Relaxed structures: P6/mmm LaGa2(10-11) on I-42d CuAlTe2(110)

4 cells of LaGa2(10-11) on 2 of CuAlTe2(110), with [1-210] along [1-10]; the film is strained by +3.1% and −0.7% in the plane and −0.7% along its normal. The learned potential PET-MAD placed the film on the substrate, for up to three pairs of terminations. DFT then relaxed up to 6 Å on each side of the interface, with the rest of the substrate held and the rest of the film rigid, and the same atoms of each slab alone.

The interface (18 Al, 18 Cu, 40 Ga, 20 La and 36 Te atoms), relaxed in r2SCAN+rVV10:
132
Lattice="4.9333 6.9338 0 -9.7455 6.9338 0 0 0 44.8" pbc="T T F"
Te -0.092 2.566 6.726
Te -2.498 9.5 6.726
Te -4.996 6.087 7.068
Te 2.344 6.087 7.068
Cu -0.404 0.307 7.767
Cu -2.81 7.241 7.767
Al 1.873 3.648 7.859
Al -0.533 10.582 7.859
Cu -0.842 3.397 9.02
Cu -3.248 10.33 9.02
Te -1.187 5.999 9.241
Al -6.095 7.007 9.232
Al 1.245 7.007 9.232
Te -3.593 12.933 9.241
Te -3.499 2.682 9.257
Te -5.905 9.616 9.257
Te 0.058 2.599 11.319
Cu -4.847 3.472 11.302
Te -2.348 9.533 11.319
Cu -7.253 10.406 11.302
Te -4.896 6.05 11.391
Te 2.444 6.05 11.391
Al -2.417 6.899 11.362
Al -4.823 13.833 11.362
Te -6.083 9.503 13.441
Te 1.257 9.503 13.441
Al -1.203 3.467 13.479
Te -8.505 6.098 13.517
Te -1.166 6.098 13.517
Cu -6.076 6.934 13.479
Cu 1.264 6.934 13.479
Al -3.609 10.401 13.479
Cu 0 0 15.606
Te -0.007 2.569 15.644
Al -4.873 3.467 15.606
Al 2.467 3.467 15.606
Te -4.836 6.098 15.569
Te 2.504 6.098 15.569
Cu -2.406 6.934 15.606
Te -2.413 9.503 15.644
Cu -1.203 3.467 17.734
Te -1.21 6.036 17.696
Al -6.076 6.934 17.734
Al 1.264 6.934 17.734
Cu -3.609 10.401 17.734
Te -3.616 12.97 17.696
Te -3.633 2.631 17.772
Te -6.039 9.565 17.772
Te 0.073 2.604 19.747
Te 2.493 5.979 19.843
Te -2.4 9.575 19.816
Cu 0.015 10.413 19.822
Te -4.897 6.033 19.9
Al -2.426 6.946 19.855
Cu -7.241 10.343 19.924
Al -4.783 13.839 19.918
Al -1.267 3.476 21.808
Cu 1.224 6.924 21.823
Te 1.227 9.472 21.872
Te -1.194 6.095 22.031
Cu -6.133 6.907 21.964
Al -3.679 10.411 21.966
Te -6.112 9.459 22.061
Te -8.558 6.099 22.17
Te 0.057 2.5 23.835
Te 2.526 6.024 23.864
Te -4.958 6.048 24.075
Te -2.372 9.483 24.055
Al -4.68 3.397 24.17
Cu -2.452 6.814 24.183
Al -7.188 10.345 24.411
Cu -4.843 13.803 24.686
Ga -5.359 11.567 26.143
Ga -7.815 8.027 26.197
Ga -1.722 6.317 26.424
La -4.636 8.408 26.395
Ga 0.762 9.761 26.505
La -2.195 11.906 26.467
La -1.119 3.289 26.661
La 1.335 6.727 26.666
Ga 2.339 3.422 27.198
Ga 4.866 6.881 27.231
Ga -3.759 5.163 27.323
Ga -1.296 8.595 27.329
Ga -5.257 6.221 28.937
Ga -2.793 9.695 28.92
Ga 0.901 4.444 29.012
Ga 3.407 7.887 29.02
La -5.498 11.599 29.432
La -7.937 8.157 29.465
La 0.591 9.888 29.542
La -1.883 6.426 29.564
Ga -0.957 3.155 29.983
Ga 1.526 6.616 29.997
Ga -4.596 8.367 29.954
Ga -2.156 11.846 29.954
Ga -2.292 4.111 31.839
Ga 0.175 7.578 31.839
Ga -5.931 9.311 31.839
Ga -3.465 12.778 31.839
La 1.043 4.347 32.316
La -5.063 6.08 32.316
La 3.51 7.814 32.316
La -2.596 9.547 32.316
Ga -1.728 6.319 32.789
Ga -7.835 8.052 32.789
Ga 0.738 9.786 32.789
Ga -5.368 11.519 32.789
Ga 0.6 2.049 34.69
Ga 3.066 5.516 34.69
Ga -3.04 7.249 34.69
Ga -0.573 10.716 34.69
La -2.169 4.026 35.034
La 0.298 7.493 35.034
La -5.808 9.226 35.034
La -3.341 12.693 35.034
Ga 1.152 4.265 35.666
Ga -4.954 5.998 35.666
Ga 3.619 7.732 35.666
Ga -2.487 9.465 35.666
Ga -0.291 5.293 37.524
Ga -6.397 7.026 37.524
Ga 2.176 8.759 37.524
Ga -3.93 10.493 37.524
La 0.581 2.062 37.9
La 3.047 5.529 37.9
La -3.059 7.262 37.9
La -0.592 10.729 37.9
Ga -2.436 4.207 38.174
Ga 0.031 7.674 38.174
Ga -6.075 9.407 38.174
Ga -3.608 12.874 38.174

The strained slab of P6/mmm LaGa2(10-11) alone (40 Ga and 20 La atoms), relaxed in r2SCAN+rVV10:
60
Lattice="4.9333 6.9338 0 -9.7455 6.9338 0 0 0 25.6" pbc="T T F"
Ga -1.763 6.323 6.831
Ga -7.87 8.056 6.831
Ga 0.703 9.79 6.831
Ga -5.403 11.523 6.831
La -1.115 3.251 7.108
La 1.351 6.717 7.108
La -4.755 8.451 7.108
La -2.288 11.918 7.108
Ga 2.25 3.467 7.59
Ga -3.856 5.201 7.59
Ga 4.716 6.934 7.59
Ga -1.39 8.668 7.59
Ga 0.819 4.485 9.425
Ga -5.287 6.218 9.425
Ga 3.286 7.952 9.425
Ga -2.82 9.685 9.425
La -1.942 6.45 9.998
La -8.049 8.184 9.998
La 0.524 9.917 9.998
La -5.582 11.651 9.998
Ga -1.025 3.186 10.444
Ga 1.442 6.653 10.444
Ga -4.664 8.386 10.444
Ga -2.198 11.853 10.444
Ga -2.348 4.129 12.325
Ga 0.119 7.596 12.325
Ga -5.988 9.329 12.325
Ga -3.521 12.796 12.325
La 0.987 4.365 12.802
La -5.119 6.098 12.802
La 3.454 7.832 12.802
La -2.652 9.565 12.802
Ga -1.785 6.337 13.275
Ga -7.891 8.07 13.275
Ga 0.682 9.804 13.275
Ga -5.424 11.537 13.275
Ga 0.543 2.067 15.175
Ga 3.01 5.533 15.175
Ga -3.096 7.267 15.175
Ga -0.629 10.734 15.175
La -2.225 4.044 15.52
La 0.242 7.511 15.52
La -5.864 9.244 15.52
La -3.398 12.711 15.52
Ga 1.096 4.283 16.152
Ga -5.01 6.016 16.152
Ga 3.563 7.75 16.152
Ga -2.543 9.483 16.152
Ga -0.347 5.311 18.009
Ga -6.453 7.044 18.009
Ga 2.12 8.777 18.009
Ga -3.986 10.511 18.009
La 0.525 2.08 18.386
La 2.991 5.547 18.386
La -3.115 7.28 18.386
La -0.648 10.747 18.386
Ga -2.492 4.224 18.659
Ga -0.025 7.691 18.659
Ga -6.131 9.425 18.659
Ga -3.665 12.892 18.659
